Relaxed structures from a DFT study of the etch step (*Ge)2(*GeCl)GeCl + H2O(g) + H2O(g) → (*Ge)2(*GeCl)Ge(OH) + HCl(g) + H2O(g) (H2O replacing Cl, with a second H2O as the proton's relay) on Ge(100)-(2×1), with one Cl on each dimer atom

They can include metastable forms, forms that only their symmetry keeps from distorting, and reference structures, such as a clean host or a free molecule. Many lattices were held, and may come from another functional. Learned potentials proposed many of the starting structures, and made any amorphous part.

A slab (8 Cl, 56 Ge, 20 H and 2 O atoms), relaxed in r2SCAN+rVV10 with the first 32 atoms held:
86
Lattice="11.3135 0 0 0 11.3135 0 0 0 27.5" pbc="T T F"
H 3.676 0.848 6.005
H 9.331 0.846 6
H 4.809 1.98 6.005
H 10.467 1.982 6
H 0.846 3.674 6
H 6.505 3.676 6.005
H 1.982 4.811 6
H 7.637 4.809 6.005
H 3.674 6.503 6
H 9.333 6.505 6.005
H 4.811 7.639 6
H 10.465 7.637 6.005
H 0.848 9.333 6.005
H 6.503 9.331 6
H 1.98 10.465 6.005
H 7.639 10.467 6
Ge 2.828 0 6.937
Ge 8.485 0 6.937
Ge 0 2.828 6.937
Ge 5.657 2.828 6.937
Ge 2.828 5.657 6.937
Ge 8.485 5.657 6.937
Ge 0 8.485 6.937
Ge 5.657 8.485 6.937
Ge 1.414 1.414 8.351
Ge 7.071 1.414 8.351
Ge 4.243 4.243 8.351
Ge 9.899 4.243 8.351
Ge 1.414 7.071 8.351
Ge 7.071 7.071 8.351
Ge 4.243 9.899 8.351
Ge 9.899 9.899 8.351
Ge 11.295 0.018 9.764
Ge 8.504 2.803 9.762
Ge 2.809 2.853 9.767
Ge 0.03 5.639 9.753
Ge 5.634 5.679 9.766
Ge 2.844 8.465 9.772
Ge 8.458 8.509 9.761
Ge 5.67 11.299 9.755
Ge 4.238 1.411 11.105
Ge 7.066 4.233 11.098
Ge 9.913 7.076 11.079
Ge 1.409 9.901 11.118
Ge 7.043 9.895 11.244
Ge 9.901 1.41 11.255
Ge 1.432 4.268 11.258
Ge 4.241 7.07 11.267
Ge 8.53 5.627 12.436
Ge 5.658 2.816 12.491
Ge 11.295 8.485 12.496
Ge 2.836 11.307 12.498
Ge 0.014 2.845 12.686
Ge 5.635 8.494 12.73
Ge 8.457 11.305 12.694
Ge 2.832 5.678 12.755
Ge 7.183 7.003 13.934
Ge 1.463 1.367 14.004
Ge 7.022 1.476 14.034
Ge 9.841 4.276 14.016
Ge 9.928 9.853 14.03
Ge 4.307 4.166 14.05
Ge 1.355 7.174 14.062
Ge 4.148 9.949 14.086
Ge 6.18 5.213 15.246
Ge 9.014 7.919 15.246
Ge 5.151 0.51 15.289
Ge 3.352 2.276 15.271
Ge 7.95 3.367 15.28
Ge 10.808 6.151 15.262
Ge 0.465 10.846 15.264
Ge 2.233 9.066 15.365
Cl 4.386 7.075 15.66
Cl 11.13 0.147 17.234
O 6.309 5.43 17.192
Cl 5.653 0.014 17.334
Cl 2.784 2.769 17.336
Cl 8.544 2.792 17.283
Cl 0.018 5.635 17.305
Cl 8.265 8.188 17.298
H 6.816 6.242 17.391
Cl 2.349 8.814 17.527
H 5.362 5.504 17.686
H 3.635 6.291 17.865
H 3.598 4.772 18.165
O 4.106 5.583 18.339

A slab (8 Cl, 56 Ge, 20 H and 2 O atoms), relaxed in r2SCAN+rVV10 with the first 32 atoms held:
86
Lattice="11.3135 0 0 0 11.3135 0 0 0 27.5" pbc="T T F"
H 3.676 0.848 6.005
H 9.331 0.846 6
H 4.809 1.98 6.005
H 10.467 1.982 6
H 0.846 3.674 6
H 6.505 3.676 6.005
H 1.982 4.811 6
H 7.637 4.809 6.005
H 3.674 6.503 6
H 9.333 6.505 6.005
H 4.811 7.639 6
H 10.465 7.637 6.005
H 0.848 9.333 6.005
H 6.503 9.331 6
H 1.98 10.465 6.005
H 7.639 10.467 6
Ge 2.828 0 6.937
Ge 8.485 0 6.937
Ge 0 2.828 6.937
Ge 5.657 2.828 6.937
Ge 2.828 5.657 6.937
Ge 8.485 5.657 6.937
Ge 0 8.485 6.937
Ge 5.657 8.485 6.937
Ge 1.414 1.414 8.351
Ge 7.071 1.414 8.351
Ge 4.243 4.243 8.351
Ge 9.899 4.243 8.351
Ge 1.414 7.071 8.351
Ge 7.071 7.071 8.351
Ge 4.243 9.899 8.351
Ge 9.899 9.899 8.351
Ge 11.299 0.015 9.76
Ge 2.816 2.841 9.767
Ge 8.496 2.813 9.766
Ge 0.021 5.639 9.756
Ge 5.641 5.674 9.759
Ge 2.848 8.465 9.762
Ge 8.467 8.501 9.765
Ge 5.672 11.299 9.761
Ge 4.239 1.403 11.123
Ge 7.075 4.256 11.116
Ge 9.897 7.058 11.102
Ge 1.428 9.905 11.108
Ge 9.889 1.403 11.239
Ge 1.418 4.248 11.241
Ge 4.264 7.084 11.245
Ge 7.05 9.889 11.245
Ge 5.656 2.834 12.494
Ge 8.457 5.697 12.506
Ge 11.309 8.487 12.463
Ge 2.874 11.258 12.519
Ge 11.305 2.826 12.673
Ge 2.84 5.676 12.69
Ge 5.656 8.487 12.741
Ge 8.465 11.298 12.694
Ge 1.457 1.339 13.957
Ge 6.999 1.456 14.032
Ge 4.275 4.185 14.041
Ge 9.832 4.295 13.982
Ge 1.361 7.142 14.005
Ge 9.933 9.816 14.008
Ge 7.119 7.057 14.123
Ge 4.208 9.905 14.163
Ge 3.312 2.273 15.229
Ge 6.215 5.083 15.229
Ge 10.831 6.133 15.234
Ge 0.463 10.829 15.234
Ge 5.129 0.541 15.324
Ge 7.998 3.313 15.28
Ge 9.077 7.927 15.324
Ge 2.221 9.039 15.305
Cl 5.653 8.403 16.239
H 5.899 6.669 16.935
O 5.839 5.648 17
Cl 11.215 0.115 17.231
Cl 0.106 5.532 17.242
Cl 2.699 2.669 17.294
Cl 8.526 2.887 17.328
H 4.84 5.53 17.33
Cl 5.626 0.358 17.411
Cl 8.886 8.393 17.419
Cl 2.371 8.598 17.441
H 2.896 4.902 17.654
H 3.05 6.472 17.659
O 3.511 5.631 17.833

A slab (8 Cl, 56 Ge, 20 H and 2 O atoms), relaxed in r2SCAN+rVV10 with the first 32 atoms held:
86
Lattice="11.3135 0 0 0 11.3135 0 0 0 27.5" pbc="T T F"
H 3.676 0.848 6.005
H 9.331 0.846 6
H 4.809 1.98 6.005
H 10.467 1.982 6
H 0.846 3.674 6
H 6.505 3.676 6.005
H 1.982 4.811 6
H 7.637 4.809 6.005
H 3.674 6.503 6
H 9.333 6.505 6.005
H 4.811 7.639 6
H 10.465 7.637 6.005
H 0.848 9.333 6.005
H 6.503 9.331 6
H 1.98 10.465 6.005
H 7.639 10.467 6
Ge 2.828 0 6.937
Ge 8.485 0 6.937
Ge 0 2.828 6.937
Ge 5.657 2.828 6.937
Ge 2.828 5.657 6.937
Ge 8.485 5.657 6.937
Ge 0 8.485 6.937
Ge 5.657 8.485 6.937
Ge 1.414 1.414 8.351
Ge 7.071 1.414 8.351
Ge 4.243 4.243 8.351
Ge 9.899 4.243 8.351
Ge 1.414 7.071 8.351
Ge 7.071 7.071 8.351
Ge 4.243 9.899 8.351
Ge 9.899 9.899 8.351
Ge 11.297 0.017 9.759
Ge 2.811 2.848 9.761
Ge 8.496 2.82 9.771
Ge 0.011 5.646 9.76
Ge 5.649 5.665 9.764
Ge 2.849 8.468 9.765
Ge 8.475 8.493 9.763
Ge 5.674 11.291 9.755
Ge 4.24 1.406 11.098
Ge 7.106 4.282 11.139
Ge 9.88 7.045 11.125
Ge 1.424 9.909 11.108
Ge 9.896 1.411 11.24
Ge 1.418 4.258 11.237
Ge 4.263 7.077 11.244
Ge 7.052 9.873 11.234
Ge 5.664 2.828 12.456
Ge 11.311 8.485 12.463
Ge 2.854 11.301 12.502
Ge 8.382 5.787 12.586
Ge 11.311 2.846 12.675
Ge 2.831 5.683 12.697
Ge 5.643 8.492 12.738
Ge 8.469 11.283 12.671
Ge 1.458 1.367 13.975
Ge 6.993 1.428 13.993
Ge 4.28 4.166 13.998
Ge 9.836 4.333 13.955
Ge 1.355 7.154 14.026
Ge 9.931 9.816 14
Ge 4.173 9.934 14.108
Ge 6.975 7.167 14.354
Ge 3.337 2.29 15.238
Ge 8.008 3.29 15.189
Ge 6.227 5.022 15.194
Ge 0.45 10.852 15.226
Ge 5.129 0.525 15.303
Ge 10.814 6.151 15.256
Ge 2.216 9.071 15.303
Ge 9.063 7.962 15.368
Cl 5.502 8.115 16.159
O 5.915 5.103 17.074
Cl 11.212 0.195 17.213
Cl 2.837 2.839 17.302
Cl 8.305 2.959 17.341
Cl 0.132 5.549 17.256
Cl 5.643 0.211 17.374
Cl 8.865 8.528 17.442
H 4.945 5.424 17.474
Cl 2.396 8.684 17.453
H 6.347 4.385 17.571
H 3.027 5.272 17.72
H 3.544 6.758 17.699
O 3.774 5.844 17.957

A slab (8 Cl, 56 Ge, 20 H and 2 O atoms), relaxed in r2SCAN+rVV10 with the first 32 atoms held:
86
Lattice="11.3135 0 0 0 11.3135 0 0 0 27.5" pbc="T T F"
H 3.676 0.848 6.005
H 9.331 0.846 6
H 4.809 1.98 6.005
H 10.467 1.982 6
H 0.846 3.674 6
H 6.505 3.676 6.005
H 1.982 4.811 6
H 7.637 4.809 6.005
H 3.674 6.503 6
H 9.333 6.505 6.005
H 4.811 7.639 6
H 10.465 7.637 6.005
H 0.848 9.333 6.005
H 6.503 9.331 6
H 1.98 10.465 6.005
H 7.639 10.467 6
Ge 2.828 0 6.937
Ge 8.485 0 6.937
Ge 0 2.828 6.937
Ge 5.657 2.828 6.937
Ge 2.828 5.657 6.937
Ge 8.485 5.657 6.937
Ge 0 8.485 6.937
Ge 5.657 8.485 6.937
Ge 1.414 1.414 8.351
Ge 7.071 1.414 8.351
Ge 4.243 4.243 8.351
Ge 9.899 4.243 8.351
Ge 1.414 7.071 8.351
Ge 7.071 7.071 8.351
Ge 4.243 9.899 8.351
Ge 9.899 9.899 8.351
Ge 11.292 0.021 9.761
Ge 2.81 2.846 9.763
Ge 8.503 2.811 9.764
Ge 0.017 5.638 9.764
Ge 5.637 5.678 9.761
Ge 2.847 8.467 9.764
Ge 8.467 8.503 9.765
Ge 5.676 11.293 9.761
Ge 4.243 1.412 11.102
Ge 7.069 4.245 11.103
Ge 9.892 7.067 11.112
Ge 1.412 9.902 11.102
Ge 9.898 1.414 11.253
Ge 1.412 4.241 11.25
Ge 4.244 7.072 11.251
Ge 7.072 9.901 11.252
Ge 2.824 0.003 12.48
Ge 5.663 2.821 12.476
Ge 8.474 5.655 12.499
Ge 11.312 8.487 12.482
Ge 8.484 0.003 12.714
Ge 11.309 2.829 12.713
Ge 2.833 5.649 12.702
Ge 5.66 8.484 12.708
Ge 1.472 1.352 14.03
Ge 7.016 1.485 14.037
Ge 4.317 4.178 14.012
Ge 9.827 4.294 14.04
Ge 7.122 7.01 14.049
Ge 1.358 7.127 14.017
Ge 9.964 9.842 14.032
Ge 4.184 9.964 14.017
Ge 5.141 0.517 15.282
Ge 3.358 2.304 15.265
Ge 7.943 3.369 15.31
Ge 6.138 5.15 15.32
Ge 10.799 6.175 15.271
Ge 9.015 7.96 15.279
Ge 2.309 9.006 15.266
Ge 0.525 10.789 15.291
O 5.456 5.471 16.93
Cl 2.828 2.83 17.295
Cl 8.495 2.828 17.326
Cl 0.044 5.657 17.303
Cl 8.488 8.427 17.317
Cl 2.87 8.516 17.298
Cl 0.015 11.291 17.324
Cl 5.651 11.294 17.304
H 5.915 6.134 17.485
H 3.841 5.231 18.196
H 2.67 6.125 18.627
O 3.44 5.655 18.974
H 4.589 6.657 19.286
Cl 5.717 7.415 19.355

A slab (8 Cl, 56 Ge, 20 H and 2 O atoms), relaxed in r2SCAN+rVV10 with the first 32 atoms held:
86
Lattice="11.3135 0 0 0 11.3135 0 0 0 27.5" pbc="T T F"
H 3.676 0.848 6.005
H 9.331 0.846 6
H 4.809 1.98 6.005
H 10.467 1.982 6
H 0.846 3.674 6
H 6.505 3.676 6.005
H 1.982 4.811 6
H 7.637 4.809 6.005
H 3.674 6.503 6
H 9.333 6.505 6.005
H 4.811 7.639 6
H 10.465 7.637 6.005
H 0.848 9.333 6.005
H 6.503 9.331 6
H 1.98 10.465 6.005
H 7.639 10.467 6
Ge 2.828 0 6.937
Ge 8.485 0 6.937
Ge 0 2.828 6.937
Ge 5.657 2.828 6.937
Ge 2.828 5.657 6.937
Ge 8.485 5.657 6.937
Ge 0 8.485 6.937
Ge 5.657 8.485 6.937
Ge 1.414 1.414 8.351
Ge 7.071 1.414 8.351
Ge 4.243 4.243 8.351
Ge 9.899 4.243 8.351
Ge 1.414 7.071 8.351
Ge 7.071 7.071 8.351
Ge 4.243 9.899 8.351
Ge 9.899 9.899 8.351
Ge 11.295 0.02 9.76
Ge 2.814 2.849 9.763
Ge 8.501 2.813 9.764
Ge 0.024 5.639 9.761
Ge 5.637 5.675 9.765
Ge 2.846 8.467 9.769
Ge 8.467 8.499 9.762
Ge 5.673 11.292 9.76
Ge 4.243 1.415 11.105
Ge 7.072 4.247 11.112
Ge 9.903 7.069 11.104
Ge 1.417 9.909 11.109
Ge 9.901 1.416 11.246
Ge 7.047 9.873 11.244
Ge 1.439 4.264 11.251
Ge 4.242 7.067 11.26
Ge 5.648 2.835 12.49
Ge 8.475 5.677 12.491
Ge 0.005 8.485 12.483
Ge 2.848 11.308 12.495
Ge 0.024 2.846 12.68
Ge 5.64 8.466 12.74
Ge 8.465 11.293 12.668
Ge 2.844 5.666 12.751
Ge 1.484 1.378 14.001
Ge 7.006 1.44 13.993
Ge 9.865 4.31 13.988
Ge 9.927 9.836 13.992
Ge 4.324 4.183 14.081
Ge 7.104 6.99 14.081
Ge 1.362 7.16 14.061
Ge 4.165 9.934 14.077
Ge 8.044 3.268 15.222
Ge 0.445 10.861 15.224
Ge 5.145 0.503 15.286
Ge 3.362 2.287 15.295
Ge 6.281 5.033 15.307
Ge 10.777 6.194 15.264
Ge 8.989 7.974 15.28
Ge 2.217 9.102 15.31
O 5.253 8.084 16.051
O 3.189 5.974 16.393
H 4.578 7.473 16.401
H 2.338 6.12 16.836
H 5.629 8.523 16.826
H 3.631 5.321 16.957
Cl 11.198 0.114 17.229
Cl 8.613 2.729 17.234
Cl 5.705 -0.001 17.321
Cl 11.303 5.686 17.321
Cl 8.502 8.511 17.323
Cl 2.865 2.75 17.359
Cl 6.013 5.26 17.461
Cl 2.461 8.865 17.461

A slab (8 Cl, 56 Ge, 20 H and 2 O atoms), relaxed in r2SCAN+rVV10 with the first 32 atoms held:
86
Lattice="11.3135 0 0 0 11.3135 0 0 0 27.5" pbc="T T F"
H 3.676 0.848 6.005
H 9.331 0.846 6
H 4.809 1.98 6.005
H 10.467 1.982 6
H 0.846 3.674 6
H 6.505 3.676 6.005
H 1.982 4.811 6
H 7.637 4.809 6.005
H 3.674 6.503 6
H 9.333 6.505 6.005
H 4.811 7.639 6
H 10.465 7.637 6.005
H 0.848 9.333 6.005
H 6.503 9.331 6
H 1.98 10.465 6.005
H 7.639 10.467 6
Ge 2.828 0 6.937
Ge 8.485 0 6.937
Ge 0 2.828 6.937
Ge 5.657 2.828 6.937
Ge 2.828 5.657 6.937
Ge 8.485 5.657 6.937
Ge 0 8.485 6.937
Ge 5.657 8.485 6.937
Ge 1.414 1.414 8.351
Ge 7.071 1.414 8.351
Ge 4.243 4.243 8.351
Ge 9.899 4.243 8.351
Ge 1.414 7.071 8.351
Ge 7.071 7.071 8.351
Ge 4.243 9.899 8.351
Ge 9.899 9.899 8.351
Ge 11.292 0.023 9.763
Ge 2.804 2.848 9.761
Ge 8.503 2.811 9.767
Ge 0.02 5.637 9.762
Ge 5.637 5.678 9.761
Ge 2.848 8.467 9.767
Ge 8.468 8.502 9.764
Ge 5.678 11.289 9.761
Ge 4.236 1.406 11.092
Ge 7.069 4.248 11.106
Ge 9.903 7.071 11.106
Ge 1.41 9.901 11.105
Ge 9.896 1.413 11.259
Ge 1.408 4.239 11.256
Ge 4.244 7.068 11.257
Ge 7.073 9.896 11.255
Ge 5.646 2.819 12.461
Ge 8.488 5.664 12.486
Ge 11.312 8.491 12.489
Ge 2.827 11.311 12.488
Ge 8.479 -0.001 12.718
Ge 11.301 2.833 12.725
Ge 2.827 5.65 12.708
Ge 5.669 8.473 12.72
Ge 1.462 1.346 14.038
Ge 7.009 1.503 14.012
Ge 4.311 4.17 14.009
Ge 9.815 4.31 14.043
Ge 7.14 6.987 14.048
Ge 1.356 7.128 14.025
Ge 9.947 9.829 14.041
Ge 4.186 9.95 14.031
Ge 5.141 0.524 15.26
Ge 3.35 2.301 15.268
Ge 7.974 3.334 15.339
Ge 6.148 5.135 15.308
Ge 10.796 6.181 15.282
Ge 9 7.962 15.318
Ge 2.305 9.003 15.28
Ge 0.522 10.774 15.288
Cl 8.902 2.224 16.978
Cl 5.218 6.023 17.051
Cl 2.835 2.818 17.322
Cl 0.143 5.632 17.286
Cl 2.755 8.56 17.345
Cl 8.508 8.63 17.307
Cl 5.648 11.289 17.308
O 8.26 5.264 17.439
Cl 0.14 11.212 17.367
H 9.128 5.128 17.841
O 6.156 3.241 17.925
H 7.642 4.706 17.941
H 6.279 2.293 18.068
H 5.215 3.402 18.081

A slab (8 Cl, 56 Ge, 20 H and 2 O atoms), relaxed in r2SCAN+rVV10 with the first 32 atoms held:
86
Lattice="11.3135 0 0 0 11.3135 0 0 0 27.5" pbc="T T F"
H 3.676 0.848 6.005
H 9.331 0.846 6
H 4.809 1.98 6.005
H 10.467 1.982 6
H 0.846 3.674 6
H 6.505 3.676 6.005
H 1.982 4.811 6
H 7.637 4.809 6.005
H 3.674 6.503 6
H 9.333 6.505 6.005
H 4.811 7.639 6
H 10.465 7.637 6.005
H 0.848 9.333 6.005
H 6.503 9.331 6
H 1.98 10.465 6.005
H 7.639 10.467 6
Ge 2.828 0 6.937
Ge 8.485 0 6.937
Ge 0 2.828 6.937
Ge 5.657 2.828 6.937
Ge 2.828 5.657 6.937
Ge 8.485 5.657 6.937
Ge 0 8.485 6.937
Ge 5.657 8.485 6.937
Ge 1.414 1.414 8.351
Ge 7.071 1.414 8.351
Ge 4.243 4.243 8.351
Ge 9.899 4.243 8.351
Ge 1.414 7.071 8.351
Ge 7.071 7.071 8.351
Ge 4.243 9.899 8.351
Ge 9.899 9.899 8.351
Ge 11.292 0.025 9.761
Ge 8.501 2.817 9.765
Ge 2.803 2.851 9.763
Ge 0.013 5.638 9.763
Ge 5.641 5.677 9.763
Ge 2.855 8.463 9.761
Ge 8.468 8.499 9.766
Ge 5.678 11.287 9.759
Ge 4.243 1.412 11.088
Ge 7.074 4.252 11.116
Ge 9.896 7.067 11.116
Ge 1.417 9.9 11.087
Ge 9.896 1.423 11.251
Ge 1.405 4.247 11.254
Ge 4.25 7.07 11.255
Ge 7.073 9.893 11.255
Ge 2.828 0.001 12.467
Ge 5.652 2.821 12.467
Ge 8.476 5.668 12.521
Ge 0.012 8.49 12.467
Ge 8.488 -0.001 12.701
Ge 11.297 2.843 12.723
Ge 2.831 5.654 12.701
Ge 5.668 8.476 12.727
Ge 1.472 1.354 14.01
Ge 7.003 1.469 14.01
Ge 4.311 4.18 14.006
Ge 1.362 7.137 14.012
Ge 9.965 9.832 14.003
Ge 4.179 9.961 14.017
Ge 9.823 4.317 14.074
Ge 7.129 7.009 14.095
Ge 5.124 0.526 15.266
Ge 3.344 2.309 15.259
Ge 7.936 3.324 15.305
Ge 6.15 5.12 15.321
Ge 10.819 6.201 15.304
Ge 9.027 7.987 15.312
Ge 2.303 9.016 15.27
Ge 0.519 10.795 15.264
O 8.38 5.752 17.128
Cl 8.534 2.56 17.247
Cl 5.197 5.65 17.199
Cl 8.518 8.952 17.197
Cl 5.6 0.021 17.314
Cl 2.806 2.763 17.301
Cl 0.251 5.62 17.26
Cl 2.79 8.552 17.325
Cl 0.053 11.311 17.308
H 9.043 5.154 17.498
H 7.975 6.164 17.932
H 7.447 7.763 19.261
O 7.408 6.814 19.431
H 6.468 6.605 19.47

A slab (8 Cl, 56 Ge, 20 H and 2 O atoms), relaxed in r2SCAN+rVV10 with the first 32 atoms held:
86
Lattice="11.3135 0 0 0 11.3135 0 0 0 27.5" pbc="T T F"
H 3.676 0.848 6.005
H 9.331 0.846 6
H 4.809 1.98 6.005
H 10.467 1.982 6
H 0.846 3.674 6
H 6.505 3.676 6.005
H 1.982 4.811 6
H 7.637 4.809 6.005
H 3.674 6.503 6
H 9.333 6.505 6.005
H 4.811 7.639 6
H 10.465 7.637 6.005
H 0.848 9.333 6.005
H 6.503 9.331 6
H 1.98 10.465 6.005
H 7.639 10.467 6
Ge 2.828 0 6.937
Ge 8.485 0 6.937
Ge 0 2.828 6.937
Ge 5.657 2.828 6.937
Ge 2.828 5.657 6.937
Ge 8.485 5.657 6.937
Ge 0 8.485 6.937
Ge 5.657 8.485 6.937
Ge 1.414 1.414 8.351
Ge 7.071 1.414 8.351
Ge 4.243 4.243 8.351
Ge 9.899 4.243 8.351
Ge 1.414 7.071 8.351
Ge 7.071 7.071 8.351
Ge 4.243 9.899 8.351
Ge 9.899 9.899 8.351
Ge 11.291 0.025 9.761
Ge 2.803 2.849 9.764
Ge 8.503 2.816 9.764
Ge 0.013 5.638 9.762
Ge 5.64 5.677 9.762
Ge 2.853 8.464 9.759
Ge 8.467 8.501 9.767
Ge 5.679 11.286 9.758
Ge 4.242 1.406 11.087
Ge 7.074 4.25 11.111
Ge 9.894 7.066 11.115
Ge 1.416 9.899 11.088
Ge 9.895 1.422 11.253
Ge 1.402 4.245 11.254
Ge 4.247 7.07 11.253
Ge 7.071 9.894 11.255
Ge 5.656 2.814 12.459
Ge 8.473 5.668 12.518
Ge 0.009 8.489 12.469
Ge 2.826 11.311 12.47
Ge 8.487 -0.001 12.702
Ge 11.294 2.843 12.725
Ge 2.827 5.653 12.698
Ge 5.664 8.477 12.726
Ge 1.47 1.354 14.009
Ge 7.008 1.474 14.014
Ge 4.31 4.173 13.989
Ge 1.361 7.137 14.015
Ge 9.96 9.83 14.005
Ge 4.178 9.96 14.021
Ge 9.817 4.317 14.074
Ge 7.128 7.012 14.089
Ge 5.126 0.527 15.265
Ge 3.345 2.309 15.253
Ge 7.932 3.332 15.316
Ge 6.141 5.12 15.301
Ge 10.816 6.203 15.301
Ge 9.018 7.989 15.318
Ge 2.299 9.018 15.273
Ge 0.517 10.796 15.262
O 8.363 5.768 17.145
Cl 5.176 5.665 17.168
Cl 8.499 8.963 17.196
Cl 0.061 0.015 17.304
Cl 5.593 0.03 17.317
Cl 8.511 2.566 17.26
Cl 2.814 2.777 17.293
Cl 0.236 5.611 17.26
Cl 2.783 8.55 17.328
H 9.064 5.221 17.524
H 7.926 6.16 17.94
H 7.32 7.771 19.221
O 7.315 6.829 19.428
H 6.383 6.586 19.462

A slab (7 Cl, 56 Ge, 17 H and 1 O atoms), relaxed in r2SCAN+rVV10 with the first 32 atoms held:
81
Lattice="11.3135 0 0 0 11.3135 0 0 0 27.5" pbc="T T F"
H 3.676 0.848 6.005
H 9.331 0.846 6
H 4.809 1.98 6.005
H 10.467 1.982 6
H 0.846 3.674 6
H 6.505 3.676 6.005
H 1.982 4.811 6
H 7.637 4.809 6.005
H 3.674 6.503 6
H 9.333 6.505 6.005
H 4.811 7.639 6
H 10.465 7.637 6.005
H 0.848 9.333 6.005
H 6.503 9.331 6
H 1.98 10.465 6.005
H 7.639 10.467 6
Ge 2.828 0 6.937
Ge 8.485 0 6.937
Ge 0 2.828 6.937
Ge 5.657 2.828 6.937
Ge 2.828 5.657 6.937
Ge 8.485 5.657 6.937
Ge 0 8.485 6.937
Ge 5.657 8.485 6.937
Ge 1.414 1.414 8.351
Ge 7.071 1.414 8.351
Ge 4.243 4.243 8.351
Ge 9.899 4.243 8.351
Ge 1.414 7.071 8.351
Ge 7.071 7.071 8.351
Ge 4.243 9.899 8.351
Ge 9.899 9.899 8.351
Ge 11.294 0.021 9.762
Ge 2.808 2.848 9.764
Ge 8.507 2.808 9.763
Ge 0.016 5.637 9.763
Ge 5.636 5.678 9.761
Ge 2.846 8.469 9.765
Ge 8.468 8.502 9.764
Ge 5.677 11.292 9.762
Ge 4.245 1.414 11.101
Ge 7.073 4.245 11.1
Ge 9.896 7.067 11.11
Ge 1.411 9.903 11.107
Ge 9.902 1.414 11.254
Ge 1.409 4.242 11.251
Ge 4.243 7.074 11.251
Ge 7.072 9.896 11.252
Ge 2.828 0.006 12.486
Ge 5.663 2.827 12.474
Ge 8.478 5.655 12.493
Ge 11.311 8.485 12.484
Ge 11.311 2.829 12.716
Ge 2.825 5.658 12.7
Ge 5.662 8.48 12.713
Ge 8.487 11.31 12.709
Ge 1.469 1.35 14.041
Ge 7.015 1.475 14.024
Ge 4.308 4.183 14.004
Ge 9.827 4.297 14.037
Ge 7.121 6.998 14.047
Ge 1.347 7.125 14.025
Ge 9.957 9.832 14.035
Ge 4.181 9.958 14.022
Ge 5.139 0.518 15.275
Ge 3.364 2.312 15.26
Ge 7.941 3.356 15.288
Ge 6.152 5.139 15.309
Ge 10.787 6.173 15.285
Ge 8.999 7.958 15.293
Ge 2.312 8.995 15.279
Ge 0.524 10.78 15.291
O 5.753 5.669 16.958
Cl 0.018 0.006 17.318
Cl 5.648 0.018 17.311
Cl 8.444 2.835 17.326
Cl 2.965 2.933 17.303
Cl 0.012 5.646 17.307
Cl 2.866 8.451 17.291
Cl 8.479 8.485 17.318
H 5.353 4.961 17.48
